Relaxed structures from a DFT study of the Zr adatom on Al-terminated D023 Al3Zr(110)

They can include metastable forms and reference structures, such as a clean host or a free molecule. Learned potentials proposed many of the starting structures, and made any amorphous part.

A slab (Al72Zr25), relaxed in r2SCAN with the first 48 atoms held:
97
Lattice="8.4887 -8.6122 0 8.4887 8.6122 0 0 0 25" pbc="T T F"
Al 8.489 -6.45 6.5
Al 5.659 -2.162 6.5
Al 11.318 -2.162 6.5
Zr 2.83 -2.045 6.5
Zr 8.489 -2.045 6.5
Zr 14.148 -2.045 6.5
Zr 2.83 2.045 6.5
Zr 8.489 2.045 6.5
Zr 14.148 2.045 6.5
Al 5.659 2.162 6.5
Al 11.318 2.162 6.5
Al 8.489 6.45 6.5
Al 4.244 -4.306 7.915
Al 7.074 -4.306 7.915
Al 9.903 -4.306 7.915
Al 1.415 0 7.915
Al 4.244 0 7.915
Al 7.074 0 7.915
Al 9.903 0 7.915
Al 12.733 0 7.915
Al 15.563 0 7.915
Al 4.244 4.306 7.915
Al 7.074 4.306 7.915
Al 9.903 4.306 7.915
Zr 8.489 -6.567 9.33
Al 2.83 -2.162 9.33
Al 8.489 -2.162 9.33
Al 14.148 -2.162 9.33
Zr 5.659 -2.045 9.33
Zr 11.318 -2.045 9.33
Zr 5.659 2.045 9.33
Zr 11.318 2.045 9.33
Al 2.83 2.162 9.33
Al 8.489 2.162 9.33
Al 14.148 2.162 9.33
Zr 8.489 6.567 9.33
Al 4.244 -4.306 10.744
Al 7.074 -4.306 10.744
Al 9.903 -4.306 10.744
Al 1.415 0 10.744
Al 4.244 0 10.744
Al 7.074 0 10.744
Al 9.903 0 10.744
Al 12.733 0 10.744
Al 15.563 0 10.744
Al 4.244 4.306 10.744
Al 7.074 4.306 10.744
Al 9.903 4.306 10.744
Zr 14.148 -2.031 12.123
Zr 14.147 2.007 12.115
Al 8.497 -6.46 12.159
Al 11.301 -2.153 12.164
Al 5.659 -2.135 12.163
Zr 2.841 -2.015 12.205
Zr 8.476 -2.014 12.204
Zr 2.836 2.032 12.195
Zr 8.481 2.032 12.195
Al 5.659 2.166 12.172
Al 11.309 2.152 12.159
Al 8.505 6.458 12.163
Al 7.064 -4.317 13.514
Al 9.873 -4.321 13.511
Al 12.69 -4.286 13.52
Al 7.115 4.326 13.52
Al 9.933 4.291 13.511
Al 12.741 4.295 13.514
Al 12.755 -0.057 13.646
Al 15.539 -0.057 13.646
Al 1.424 0.019 13.637
Al 9.892 0.019 13.638
Al 4.251 0.031 13.669
Al 7.066 0.031 13.669
Al 14.147 2.121 14.847
Zr 8.439 -6.59 15.006
Zr 5.658 -2.061 14.975
Zr 11.2 -2.055 15.02
Zr 11.366 2.022 15.006
Zr 5.658 2.184 15.007
Zr 8.605 6.557 15.02
Zr 14.146 -2.369 15.237
Al 2.885 -2.044 15.35
Al 8.432 -2.043 15.348
Al 2.793 2.063 15.313
Al 8.523 2.064 15.312
Al 4.292 -4.324 16.213
Al 7.024 -4.324 16.213
Al 9.765 -4.325 16.158
Al 10.04 4.288 16.158
Al 12.464 -4.356 16.253
Al 7.34 4.256 16.253
Al 12.784 -0.087 16.467
Al 15.508 -0.087 16.467
Al 1.48 0.017 16.467
Al 4.275 0.039 16.453
Al 7.042 0.039 16.452
Al 9.836 0.017 16.468
Al 14.146 2.129 17.407

A slab (Al72Zr25), relaxed in r2SCAN with the first 48 atoms held:
97
Lattice="8.4887 -8.6122 0 8.4887 8.6122 0 0 0 25" pbc="T T F"
Al 8.489 -6.45 6.5
Al 5.659 -2.162 6.5
Al 11.318 -2.162 6.5
Zr 2.83 -2.045 6.5
Zr 8.489 -2.045 6.5
Zr 14.148 -2.045 6.5
Zr 2.83 2.045 6.5
Zr 8.489 2.045 6.5
Zr 14.148 2.045 6.5
Al 5.659 2.162 6.5
Al 11.318 2.162 6.5
Al 8.489 6.45 6.5
Al 4.244 -4.306 7.915
Al 7.074 -4.306 7.915
Al 9.903 -4.306 7.915
Al 1.415 0 7.915
Al 4.244 0 7.915
Al 7.074 0 7.915
Al 9.903 0 7.915
Al 12.733 0 7.915
Al 15.563 0 7.915
Al 4.244 4.306 7.915
Al 7.074 4.306 7.915
Al 9.903 4.306 7.915
Zr 8.489 -6.567 9.33
Al 2.83 -2.162 9.33
Al 8.489 -2.162 9.33
Al 14.148 -2.162 9.33
Zr 5.659 -2.045 9.33
Zr 11.318 -2.045 9.33
Zr 5.659 2.045 9.33
Zr 11.318 2.045 9.33
Al 2.83 2.162 9.33
Al 8.489 2.162 9.33
Al 14.148 2.162 9.33
Zr 8.489 6.567 9.33
Al 4.244 -4.306 10.744
Al 7.074 -4.306 10.744
Al 9.903 -4.306 10.744
Al 1.415 0 10.744
Al 4.244 0 10.744
Al 7.074 0 10.744
Al 9.903 0 10.744
Al 12.733 0 10.744
Al 15.563 0 10.744
Al 4.244 4.306 10.744
Al 7.074 4.306 10.744
Al 9.903 4.306 10.744
Zr 2.83 2.013 12.147
Al 8.475 -6.455 12.156
Al 5.662 -2.153 12.162
Al 11.318 -2.161 12.164
Zr 2.83 -2.009 12.176
Zr 8.492 -2.018 12.19
Zr 14.145 -2.018 12.19
Zr 8.496 2.016 12.183
Zr 14.141 2.016 12.183
Al 5.673 2.157 12.156
Al 11.318 2.153 12.161
Al 8.487 6.459 12.162
Al 4.244 -4.297 13.498
Al 7.072 -4.306 13.488
Al 9.89 -4.299 13.539
Al 4.258 4.313 13.539
Al 7.076 4.306 13.488
Al 9.904 4.315 13.498
Al 1.413 0.001 13.631
Al 4.246 0.001 13.632
Al 7.08 0.007 13.638
Al 9.894 -0.004 13.65
Al 12.743 -0.004 13.65
Al 15.556 0.007 13.638
Al 2.83 2.152 14.915
Zr 8.496 -6.552 14.992
Zr 11.319 -2.057 14.977
Zr 5.654 -2.037 14.982
Zr 5.653 2.061 14.992
Zr 11.319 2.063 14.975
Zr 8.494 6.576 14.982
Al 2.83 -2.052 15.281
Al 8.493 -2.098 15.3
Al 14.144 -2.097 15.3
Al 8.491 2.065 15.318
Al 14.147 2.064 15.318
Al 4.238 -4.299 16.141
Al 7.048 -4.301 16.117
Al 7.101 4.313 16.117
Al 9.911 4.314 16.141
Al 9.896 -4.336 16.24
Al 4.252 4.277 16.24
Al 7.108 -0.028 16.436
Al 9.883 -0.007 16.431
Al 12.754 -0.006 16.431
Al 15.529 -0.028 16.438
Al 1.423 0.023 16.55
Al 4.238 0.023 16.547
Zr 2.832 2.204 17.596

A slab (Al72Zr25), relaxed in r2SCAN with the first 48 atoms held:
97
Lattice="8.4887 -8.6122 0 8.4887 8.6122 0 0 0 25" pbc="T T F"
Al 8.489 -6.45 6.5
Al 5.659 -2.162 6.5
Al 11.318 -2.162 6.5
Zr 2.83 -2.045 6.5
Zr 8.489 -2.045 6.5
Zr 14.148 -2.045 6.5
Zr 2.83 2.045 6.5
Zr 8.489 2.045 6.5
Zr 14.148 2.045 6.5
Al 5.659 2.162 6.5
Al 11.318 2.162 6.5
Al 8.489 6.45 6.5
Al 4.244 -4.306 7.915
Al 7.074 -4.306 7.915
Al 9.903 -4.306 7.915
Al 1.415 0 7.915
Al 4.244 0 7.915
Al 7.074 0 7.915
Al 9.903 0 7.915
Al 12.733 0 7.915
Al 15.563 0 7.915
Al 4.244 4.306 7.915
Al 7.074 4.306 7.915
Al 9.903 4.306 7.915
Zr 8.489 -6.567 9.33
Al 2.83 -2.162 9.33
Al 8.489 -2.162 9.33
Al 14.148 -2.162 9.33
Zr 5.659 -2.045 9.33
Zr 11.318 -2.045 9.33
Zr 5.659 2.045 9.33
Zr 11.318 2.045 9.33
Al 2.83 2.162 9.33
Al 8.489 2.162 9.33
Al 14.148 2.162 9.33
Zr 8.489 6.567 9.33
Al 4.244 -4.306 10.744
Al 7.074 -4.306 10.744
Al 9.903 -4.306 10.744
Al 1.415 0 10.744
Al 4.244 0 10.744
Al 7.074 0 10.744
Al 9.903 0 10.744
Al 12.733 0 10.744
Al 15.563 0 10.744
Al 4.244 4.306 10.744
Al 7.074 4.306 10.744
Al 9.903 4.306 10.744
Zr 14.143 -2.023 12.13
Al 8.487 -6.464 12.171
Al 5.665 -2.15 12.159
Al 11.299 -2.151 12.156
Zr 2.844 -2.019 12.18
Zr 8.48 -2.011 12.186
Zr 2.825 2.021 12.189
Zr 8.49 2.02 12.178
Zr 14.152 1.998 12.192
Al 11.324 2.15 12.155
Al 5.66 2.177 12.164
Al 8.499 6.425 12.154
Al 4.268 -4.313 13.488
Al 7.077 -4.312 13.494
Al 9.888 -4.298 13.492
Al 12.709 -4.297 13.503
Al 9.927 4.296 13.503
Al 1.418 -0.018 13.645
Al 4.247 0.013 13.647
Al 9.899 0 13.634
Al 12.75 -0.021 13.637
Al 15.551 -0.031 13.634
Al 7.098 4.286 13.643
Al 7.094 0.02 13.658
Al 14.166 -2.263 14.898
Zr 8.471 -6.593 15.006
Zr 5.676 -2.056 14.976
Zr 11.308 -2.052 14.993
Zr 11.346 2.04 14.965
Zr 5.637 2.091 14.981
Zr 8.512 6.524 14.966
Al 8.496 2.167 15.241
Al 2.862 -2.07 15.279
Al 8.486 -2.044 15.341
Al 2.799 2.043 15.299
Al 14.151 2.031 15.323
Al 4.264 -4.307 16.126
Al 7.068 -4.315 16.141
Al 9.876 -4.318 16.125
Al 12.659 -4.359 16.211
Al 9.981 4.325 16.164
Al 4.226 -0.008 16.44
Al 9.856 0.061 16.42
Al 15.503 -0.136 16.494
Al 1.448 -0.021 16.452
Al 12.685 0.024 16.489
Al 7.082 0.086 16.452
Zr 7.071 4.355 16.64
Al 13.737 -2.162 17.467

A slab (Al72Zr25), relaxed in r2SCAN with the first 48 atoms held:
97
Lattice="8.4887 -8.6122 0 8.4887 8.6122 0 0 0 25" pbc="T T F"
Al 8.489 -6.45 6.5
Al 5.659 -2.162 6.5
Al 11.318 -2.162 6.5
Zr 2.83 -2.045 6.5
Zr 8.489 -2.045 6.5
Zr 14.148 -2.045 6.5
Zr 2.83 2.045 6.5
Zr 8.489 2.045 6.5
Zr 14.148 2.045 6.5
Al 5.659 2.162 6.5
Al 11.318 2.162 6.5
Al 8.489 6.45 6.5
Al 4.244 -4.306 7.915
Al 7.074 -4.306 7.915
Al 9.903 -4.306 7.915
Al 1.415 0 7.915
Al 4.244 0 7.915
Al 7.074 0 7.915
Al 9.903 0 7.915
Al 12.733 0 7.915
Al 15.563 0 7.915
Al 4.244 4.306 7.915
Al 7.074 4.306 7.915
Al 9.903 4.306 7.915
Zr 8.489 -6.567 9.33
Al 2.83 -2.162 9.33
Al 8.489 -2.162 9.33
Al 14.148 -2.162 9.33
Zr 5.659 -2.045 9.33
Zr 11.318 -2.045 9.33
Zr 5.659 2.045 9.33
Zr 11.318 2.045 9.33
Al 2.83 2.162 9.33
Al 8.489 2.162 9.33
Al 14.148 2.162 9.33
Zr 8.489 6.567 9.33
Al 4.244 -4.306 10.744
Al 7.074 -4.306 10.744
Al 9.903 -4.306 10.744
Al 1.415 0 10.744
Al 4.244 0 10.744
Al 7.074 0 10.744
Al 9.903 0 10.744
Al 12.733 0 10.744
Al 15.563 0 10.744
Al 4.244 4.306 10.744
Al 7.074 4.306 10.744
Al 9.903 4.306 10.744
Zr 2.827 2.012 12.14
Al 8.475 -6.451 12.153
Al 11.32 -2.155 12.165
Al 5.662 -2.135 12.172
Zr 2.83 -2.005 12.183
Zr 8.497 -2.016 12.187
Zr 14.143 -2.027 12.198
Zr 8.5 2.015 12.173
Zr 14.143 2.027 12.186
Al 5.669 2.138 12.152
Al 11.323 2.152 12.157
Al 8.484 6.463 12.157
Al 4.242 -4.285 13.503
Al 7.068 -4.288 13.485
Al 9.896 -4.311 13.519
Al 4.234 4.285 13.519
Al 7.077 4.295 13.487
Al 9.905 4.312 13.488
Al 1.398 0.005 13.623
Al 7.104 0.005 13.644
Al 9.919 0.002 13.635
Al 12.742 0.001 13.642
Al 15.542 0.013 13.644
Al 4.209 0 13.73
Al 2.846 2.074 14.945
Zr 8.488 -6.526 14.984
Zr 11.335 -2.074 14.98
Zr 5.667 -2.014 15.01
Zr 5.684 2.053 14.971
Zr 11.337 2.085 14.965
Zr 8.469 6.561 14.968
Al 8.511 -2.055 15.285
Al 14.146 -2.074 15.338
Al 2.828 -1.966 15.275
Al 8.528 2.078 15.282
Al 14.149 2.085 15.321
Al 7.047 -4.27 16.12
Al 7.095 4.304 16.131
Al 9.915 4.328 16.128
Al 4.24 -4.256 16.153
Al 9.88 -4.273 16.213
Al 4.236 4.25 16.22
Al 9.908 0.011 16.414
Al 12.746 0.01 16.433
Al 15.536 0.006 16.43
Al 1.386 -0.02 16.476
Al 7.154 0.016 16.48
Zr 4.268 0.157 16.87
Al 2.354 2.236 17.505

A slab (Al72Zr25), relaxed in r2SCAN with the first 48 atoms held:
97
Lattice="8.4887 -8.6122 0 8.4887 8.6122 0 0 0 25" pbc="T T F"
Al 8.489 -6.45 6.5
Al 5.659 -2.162 6.5
Al 11.318 -2.162 6.5
Zr 2.83 -2.045 6.5
Zr 8.489 -2.045 6.5
Zr 14.148 -2.045 6.5
Zr 2.83 2.045 6.5
Zr 8.489 2.045 6.5
Zr 14.148 2.045 6.5
Al 5.659 2.162 6.5
Al 11.318 2.162 6.5
Al 8.489 6.45 6.5
Al 4.244 -4.306 7.915
Al 7.074 -4.306 7.915
Al 9.903 -4.306 7.915
Al 1.415 0 7.915
Al 4.244 0 7.915
Al 7.074 0 7.915
Al 9.903 0 7.915
Al 12.733 0 7.915
Al 15.563 0 7.915
Al 4.244 4.306 7.915
Al 7.074 4.306 7.915
Al 9.903 4.306 7.915
Zr 8.489 -6.567 9.33
Al 2.83 -2.162 9.33
Al 8.489 -2.162 9.33
Al 14.148 -2.162 9.33
Zr 5.659 -2.045 9.33
Zr 11.318 -2.045 9.33
Zr 5.659 2.045 9.33
Zr 11.318 2.045 9.33
Al 2.83 2.162 9.33
Al 8.489 2.162 9.33
Al 14.148 2.162 9.33
Zr 8.489 6.567 9.33
Al 4.244 -4.306 10.744
Al 7.074 -4.306 10.744
Al 9.903 -4.306 10.744
Al 1.415 0 10.744
Al 4.244 0 10.744
Al 7.074 0 10.744
Al 9.903 0 10.744
Al 12.733 0 10.744
Al 15.563 0 10.744
Al 4.244 4.306 10.744
Al 7.074 4.306 10.744
Al 9.903 4.306 10.744
Al 5.659 2.167 12.127
Al 8.488 -6.459 12.16
Al 5.659 -2.169 12.155
Al 11.321 -2.161 12.162
Zr 2.825 -2.014 12.182
Zr 8.493 -2.014 12.182
Zr 14.148 -2.015 12.184
Zr 2.827 2.012 12.188
Zr 8.491 2.013 12.188
Zr 14.148 2.012 12.182
Al 11.319 2.153 12.16
Al 8.486 6.451 12.162
Al 4.247 -4.308 13.493
Al 7.073 -4.308 13.493
Al 9.895 -4.305 13.487
Al 12.722 -4.3 13.53
Al 7.086 4.312 13.531
Al 9.913 4.307 13.487
Al 1.413 -0.007 13.634
Al 9.905 -0.006 13.634
Al 12.744 -0.004 13.647
Al 15.551 -0.004 13.646
Al 4.208 -0.024 13.656
Al 7.11 -0.024 13.656
Zr 5.658 2.058 14.847
Zr 8.489 -6.553 14.974
Zr 5.659 -2.059 14.965
Zr 11.314 -2.061 14.978
Zr 11.317 2.059 14.974
Zr 8.492 6.551 14.978
Al 2.832 -2.055 15.299
Al 8.485 -2.055 15.298
Al 14.147 -2.079 15.291
Al 2.84 2.081 15.294
Al 8.477 2.081 15.293
Al 14.147 2.065 15.313
Al 4.245 -4.299 16.133
Al 7.071 -4.299 16.132
Al 9.885 -4.304 16.131
Al 9.92 4.308 16.131
Al 12.721 -4.274 16.255
Al 7.084 4.337 16.256
Al 1.432 0.004 16.431
Al 9.884 0.005 16.43
Al 12.755 -0.007 16.442
Al 15.538 -0.007 16.441
Al 4.236 0.003 16.521
Al 7.081 0.004 16.521
Zr 5.656 2.241 17.631

A slab (Al72Zr25), relaxed in r2SCAN with the first 48 atoms held:
97
Lattice="8.4887 -8.6122 0 8.4887 8.6122 0 0 0 25" pbc="T T F"
Al 8.489 -6.45 6.5
Al 5.659 -2.162 6.5
Al 11.318 -2.162 6.5
Zr 2.83 -2.045 6.5
Zr 8.489 -2.045 6.5
Zr 14.148 -2.045 6.5
Zr 2.83 2.045 6.5
Zr 8.489 2.045 6.5
Zr 14.148 2.045 6.5
Al 5.659 2.162 6.5
Al 11.318 2.162 6.5
Al 8.489 6.45 6.5
Al 4.244 -4.306 7.915
Al 7.074 -4.306 7.915
Al 9.903 -4.306 7.915
Al 1.415 0 7.915
Al 4.244 0 7.915
Al 7.074 0 7.915
Al 9.903 0 7.915
Al 12.733 0 7.915
Al 15.563 0 7.915
Al 4.244 4.306 7.915
Al 7.074 4.306 7.915
Al 9.903 4.306 7.915
Zr 8.489 -6.567 9.33
Al 2.83 -2.162 9.33
Al 8.489 -2.162 9.33
Al 14.148 -2.162 9.33
Zr 5.659 -2.045 9.33
Zr 11.318 -2.045 9.33
Zr 5.659 2.045 9.33
Zr 11.318 2.045 9.33
Al 2.83 2.162 9.33
Al 8.489 2.162 9.33
Al 14.148 2.162 9.33
Zr 8.489 6.567 9.33
Al 4.244 -4.306 10.744
Al 7.074 -4.306 10.744
Al 9.903 -4.306 10.744
Al 1.415 0 10.744
Al 4.244 0 10.744
Al 7.074 0 10.744
Al 9.903 0 10.744
Al 12.733 0 10.744
Al 15.563 0 10.744
Al 4.244 4.306 10.744
Al 7.074 4.306 10.744
Al 9.903 4.306 10.744
Al 8.482 -6.458 12.148
Al 5.652 2.192 12.117
Al 8.491 6.458 12.148
Al 5.655 -2.159 12.168
Al 11.325 -2.188 12.173
Zr 2.829 -2.013 12.175
Zr 8.486 -2.012 12.187
Zr 14.153 -2.022 12.182
Zr 2.826 2.021 12.16
Zr 8.491 2.016 12.194
Zr 14.146 2.007 12.189
Al 11.322 2.15 12.162
Al 7.06 -4.306 13.49
Al 9.891 -4.315 13.502
Al 7.081 4.318 13.512
Al 9.922 4.307 13.486
Al 12.734 4.301 13.495
Al 1.429 0.015 13.623
Al 4.228 -0.006 13.619
Al 9.915 -0.021 13.639
Al 15.552 -0.011 13.631
Al 12.738 -4.297 13.655
Al 7.097 0.001 13.667
Al 12.745 -0.023 13.653
Zr 5.658 2.068 14.867
Zr 8.533 6.574 14.947
Zr 8.452 -6.561 14.954
Zr 11.312 -2.099 15.002
Zr 5.652 -2.027 15.001
Zr 11.326 2.052 14.978
Al 2.799 2.148 15.157
Al 14.156 -2.176 15.291
Al 2.838 -2.051 15.307
Al 8.483 -2.066 15.291
Al 14.137 2.046 15.332
Al 8.504 2.07 15.269
Al 4.253 -4.302 16.14
Al 7.064 -4.305 16.131
Al 9.931 4.315 16.129
Al 9.855 -4.297 16.168
Al 7.177 4.386 16.217
Al 1.448 0.031 16.413
Al 9.906 -0.006 16.438
Al 15.549 -0.031 16.408
Al 4.232 0.097 16.443
Al 12.75 -0.066 16.45
Al 7.105 -0.042 16.567
Zr 4.334 4.121 16.64
Al 6.46 2.278 17.607

A slab (Al72Zr25), relaxed in r2SCAN with the first 48 atoms held:
97
Lattice="8.4887 -8.6122 0 8.4887 8.6122 0 0 0 25" pbc="T T F"
Al 8.489 -6.45 6.5
Al 5.659 -2.162 6.5
Al 11.318 -2.162 6.5
Zr 2.83 -2.045 6.5
Zr 8.489 -2.045 6.5
Zr 14.148 -2.045 6.5
Zr 2.83 2.045 6.5
Zr 8.489 2.045 6.5
Zr 14.148 2.045 6.5
Al 5.659 2.162 6.5
Al 11.318 2.162 6.5
Al 8.489 6.45 6.5
Al 4.244 -4.306 7.915
Al 7.074 -4.306 7.915
Al 9.903 -4.306 7.915
Al 1.415 0 7.915
Al 4.244 0 7.915
Al 7.074 0 7.915
Al 9.903 0 7.915
Al 12.733 0 7.915
Al 15.563 0 7.915
Al 4.244 4.306 7.915
Al 7.074 4.306 7.915
Al 9.903 4.306 7.915
Zr 8.489 -6.567 9.33
Al 2.83 -2.162 9.33
Al 8.489 -2.162 9.33
Al 14.148 -2.162 9.33
Zr 5.659 -2.045 9.33
Zr 11.318 -2.045 9.33
Zr 5.659 2.045 9.33
Zr 11.318 2.045 9.33
Al 2.83 2.162 9.33
Al 8.489 2.162 9.33
Al 14.148 2.162 9.33
Zr 8.489 6.567 9.33
Al 4.244 -4.306 10.744
Al 7.074 -4.306 10.744
Al 9.903 -4.306 10.744
Al 1.415 0 10.744
Al 4.244 0 10.744
Al 7.074 0 10.744
Al 9.903 0 10.744
Al 12.733 0 10.744
Al 15.563 0 10.744
Al 4.244 4.306 10.744
Al 7.074 4.306 10.744
Al 9.903 4.306 10.744
Zr 2.824 2.022 12.13
Al 8.469 -6.461 12.156
Al 11.319 -2.177 12.164
Al 5.657 -2.148 12.171
Zr 2.833 -1.998 12.192
Zr 8.484 -2.021 12.189
Zr 14.15 -2.02 12.178
Zr 8.503 2.019 12.18
Zr 14.139 2.011 12.186
Al 5.67 2.187 12.154
Al 11.325 2.15 12.159
Al 8.495 6.463 12.156
Al 4.248 -4.3 13.494
Al 7.058 -4.314 13.492
Al 9.88 -4.315 13.503
Al 7.098 4.316 13.504
Al 9.927 4.313 13.488
Al 1.431 0.021 13.637
Al 4.233 0.031 13.634
Al 7.077 0.018 13.646
Al 9.906 -0.013 13.647
Al 15.558 0 13.634
Al 4.268 4.327 13.643
Al 12.753 -0.02 13.658
Al 2.847 2.263 14.898
Zr 8.478 -6.56 14.993
Zr 11.296 -2.091 14.981
Zr 5.642 -2.019 15.006
Zr 5.682 2.089 14.966
Zr 11.335 2.056 14.976
Zr 8.516 6.573 14.966
Al 14.156 -2.167 15.24
Al 2.832 -2.03 15.323
Al 8.458 -2.043 15.299
Al 14.145 2.044 15.34
Al 8.521 2.07 15.279
Al 4.239 -4.297 16.141
Al 7.046 -4.294 16.125
Al 9.923 4.307 16.126
Al 9.829 -4.254 16.211
Al 7.152 4.287 16.165
Al 15.515 -0.061 16.42
Al 9.885 0.008 16.44
Al 12.741 -0.087 16.452
Al 1.367 -0.023 16.489
Al 7.108 0.021 16.453
Al 4.186 0.135 16.494
Zr 4.242 4.259 16.64
Al 2.421 2.163 17.468

A slab (Al72Zr25), relaxed in r2SCAN with the first 48 atoms held:
97
Lattice="8.4887 -8.6122 0 8.4887 8.6122 0 0 0 25" pbc="T T F"
Al 8.489 -6.45 6.5
Al 5.659 -2.162 6.5
Al 11.318 -2.162 6.5
Zr 2.83 -2.045 6.5
Zr 8.489 -2.045 6.5
Zr 14.148 -2.045 6.5
Zr 2.83 2.045 6.5
Zr 8.489 2.045 6.5
Zr 14.148 2.045 6.5
Al 5.659 2.162 6.5
Al 11.318 2.162 6.5
Al 8.489 6.45 6.5
Al 4.244 -4.306 7.915
Al 7.074 -4.306 7.915
Al 9.903 -4.306 7.915
Al 1.415 0 7.915
Al 4.244 0 7.915
Al 7.074 0 7.915
Al 9.903 0 7.915
Al 12.733 0 7.915
Al 15.563 0 7.915
Al 4.244 4.306 7.915
Al 7.074 4.306 7.915
Al 9.903 4.306 7.915
Zr 8.489 -6.567 9.33
Al 2.83 -2.162 9.33
Al 8.489 -2.162 9.33
Al 14.148 -2.162 9.33
Zr 5.659 -2.045 9.33
Zr 11.318 -2.045 9.33
Zr 5.659 2.045 9.33
Zr 11.318 2.045 9.33
Al 2.83 2.162 9.33
Al 8.489 2.162 9.33
Al 14.148 2.162 9.33
Zr 8.489 6.567 9.33
Al 4.244 -4.306 10.744
Al 7.074 -4.306 10.744
Al 9.903 -4.306 10.744
Al 1.415 0 10.744
Al 4.244 0 10.744
Al 7.074 0 10.744
Al 9.903 0 10.744
Al 12.733 0 10.744
Al 15.563 0 10.744
Al 4.244 4.306 10.744
Al 7.074 4.306 10.744
Al 9.903 4.306 10.744
Zr 8.489 2.013 12.147
Al 8.489 -6.459 12.161
Al 5.657 -2.152 12.163
Al 11.321 -2.153 12.162
Zr 2.827 -2.018 12.19
Zr 8.489 -2.008 12.177
Zr 14.15 -2.018 12.19
Zr 2.822 2.016 12.183
Zr 14.155 2.016 12.183
Al 5.645 2.158 12.156
Al 11.332 2.157 12.156
Al 8.489 6.452 12.164
Al 4.247 -4.306 13.488
Al 7.074 -4.296 13.498
Al 9.903 -4.297 13.498
Al 12.731 -4.306 13.488
Al 7.061 4.314 13.539
Al 9.917 4.314 13.538
Al 1.424 -0.003 13.649
Al 4.238 0.006 13.639
Al 7.072 0 13.632
Al 9.906 0.001 13.631
Al 12.739 0.007 13.637
Al 15.552 -0.003 13.651
Al 8.488 2.152 14.916
Zr 8.489 -6.548 14.975
Zr 5.665 -2.036 14.983
Zr 11.314 -2.036 14.981
Zr 5.666 2.061 14.994
Zr 11.312 2.061 14.992
Zr 8.489 6.555 14.976
Al 2.825 -2.096 15.3
Al 8.489 -2.051 15.282
Al 14.152 -2.096 15.3
Al 2.828 2.065 15.318
Al 14.149 2.065 15.317
Al 4.27 -4.3 16.118
Al 7.082 -4.299 16.141
Al 9.897 -4.298 16.141
Al 12.707 -4.298 16.118
Al 7.066 4.279 16.242
Al 9.911 4.278 16.238
Al 1.435 -0.006 16.431
Al 4.21 -0.028 16.438
Al 12.767 -0.027 16.438
Al 15.542 -0.005 16.432
Al 7.082 0.024 16.549
Al 9.897 0.022 16.548
Zr 8.489 2.204 17.597
